Relaxed surfaces of MgSnCu2S4 (Pm)

Miller indices refer to the conventional cell with roughly a = 6.5 Å, b = 3.7 Å, c = 6.2 Å, beta = 90.1°. A slab's termination, or an adsorbate's site, needn't be the most stable one. Unless it was free, the lattice is the bulk crystal's, which may come from another functional.

A (11-1) slab (8 Cu, 4 Mg, 16 S and 4 Sn atoms), relaxed in r2SCAN+rVV10 with the first 16 atoms held:
32
Lattice="7.2296 0 0 -1.9486 7.119 0 0 0 23.9595" pbc="T T F"
S 0.311 0.149 10.015
S -0.64 3.598 10.085
Mg 5.382 1.404 10.366
Sn 4.549 5.054 10.416
S 3.071 2.783 10.555
S 2.094 6.275 10.586
Cu 2.212 0.624 11.051
Cu 1.235 4.102 11.089
S 5.631 1.566 12.87
S 4.68 5.014 12.941
Mg 3.472 2.821 13.221
Sn 2.64 6.471 13.271
S 2.134 0.572 13.442
S 1.162 4.199 13.41
Cu 0.302 2.041 13.906
Cu -0.675 5.519 13.944
S 0.047 5.57 6.895
S 1.444 1.948 6.98
S 5.144 1.553 7.584
Sn -0.395 3.316 7.618
Mg -1.87 7.04 7.585
S 3.791 4.975 7.984
Cu 3.216 2.73 8.099
Cu 1.738 5.75 8.302
S 3.67 3.049 15.813
S 2.818 6.384 15.833
Cu 5.799 3.433 15.942
Mg 1.487 4.234 15.883
Sn 2.635 0.755 16.01
Cu 4.868 7.02 16.078
S 0.29 2.037 16.308
S -0.659 5.539 16.352

A (001) slab (6 Cu, 3 Mg, 12 S and 3 Sn atoms), relaxed in r2SCAN+rVV10 with the first 8 atoms held:
24
Lattice="3.7153 0 0 0 6.3776 0 0 0 30.7395" pbc="T T F"
Cu 1.858 1.105 13.366
Cu 0 4.384 13.362
S 0 2.222 14.379
S 1.858 5.337 14.383
Mg 0 0.121 15.955
Sn 1.858 3.252 16.121
S 1.858 1.1 17.352
S 0 4.419 17.378
S 0 2.855 6.887
Cu 1.858 1.88 7.489
Cu 3.713 4.921 7.496
S 1.856 6.072 7.986
Sn 1.855 3.197 9.818
Mg 3.713 0.067 9.876
S 3.713 4.33 11.145
S 1.855 1.081 11.177
Cu 1.856 1.255 19.609
Cu 3.713 4.337 19.665
S 1.856 5.464 20.293
S 3.714 2.229 20.383
Mg 3.714 2.173 22.724
Sn 1.855 5.23 22.682
S 3.713 6.37 23.832
S 1.856 3.178 23.889

A (101) slab (6 Cu, 3 Mg, 12 S and 3 Sn atoms), relaxed in r2SCAN+rVV10 with the first 8 atoms held:
24
Lattice="3.7153 0 0 0 8.9278 0 0 0 26.0985" pbc="T T F"
Cu 1.858 3.074 11.637
S 0 4.582 11.59
Sn 1.858 6.533 12.127
S 0 8.245 12.221
Cu 0 0.843 13.786
S 1.858 2.237 13.86
Mg 0 4.165 14.183
S 1.858 5.839 14.508
S 0 0.195 7.14
S 0 4.036 7.46
Sn 1.858 2.323 7.639
Cu 1.858 8.014 7.778
Cu 0 5.236 9.316
S 1.858 6.618 9.459
Mg 0 8.893 9.767
S 1.858 1.587 10.025
S 0 0.013 15.978
Cu 1.858 7.269 16.203
Sn 1.858 1.867 16.696
S 0 3.613 16.69
Cu 0 5.506 17.808
S 1.858 6.619 18.376
Mg 0 8.519 18.545
S 1.858 1.181 19.025

A (201) slab (8 Cu, 4 Mg, 16 S and 4 Sn atoms), relaxed in r2SCAN+rVV10 with the first 16 atoms held:
32
Lattice="3.7153 0 0 0 13.9881 0 0 0 23.8861" pbc="T T F"
S 0 5.898 9.988
S 1.858 12.809 10.091
Mg 0 11.118 10.313
Sn 1.858 4.244 10.441
S 0 2.224 10.549
S 1.858 9.186 10.617
Cu 0 7.841 10.989
Cu 1.858 0.808 11.071
S 0 11.418 12.815
S 1.858 4.34 12.919
Mg 0 2.65 13.141
Sn 1.858 9.764 13.268
S 1.858 0.718 13.445
S 0 7.744 13.377
Cu 0 13.361 13.817
Cu 1.858 6.328 13.899
S 1.858 7.427 6.91
S 0 0.295 6.953
Mg 0 6.089 7.527
S 0 10.745 7.726
Sn 1.858 12.705 7.671
S 1.858 3.624 7.939
Cu 0 2.268 8.039
Cu 1.858 9.153 8.257
S 0 3.056 15.662
S 1.858 9.815 15.804
Mg 0 8.112 15.87
Sn 1.858 1.307 16.018
Cu 0 5.193 16.065
Cu 1.858 11.958 16.065
S 0 13.179 16.22
S 1.858 6.402 16.274
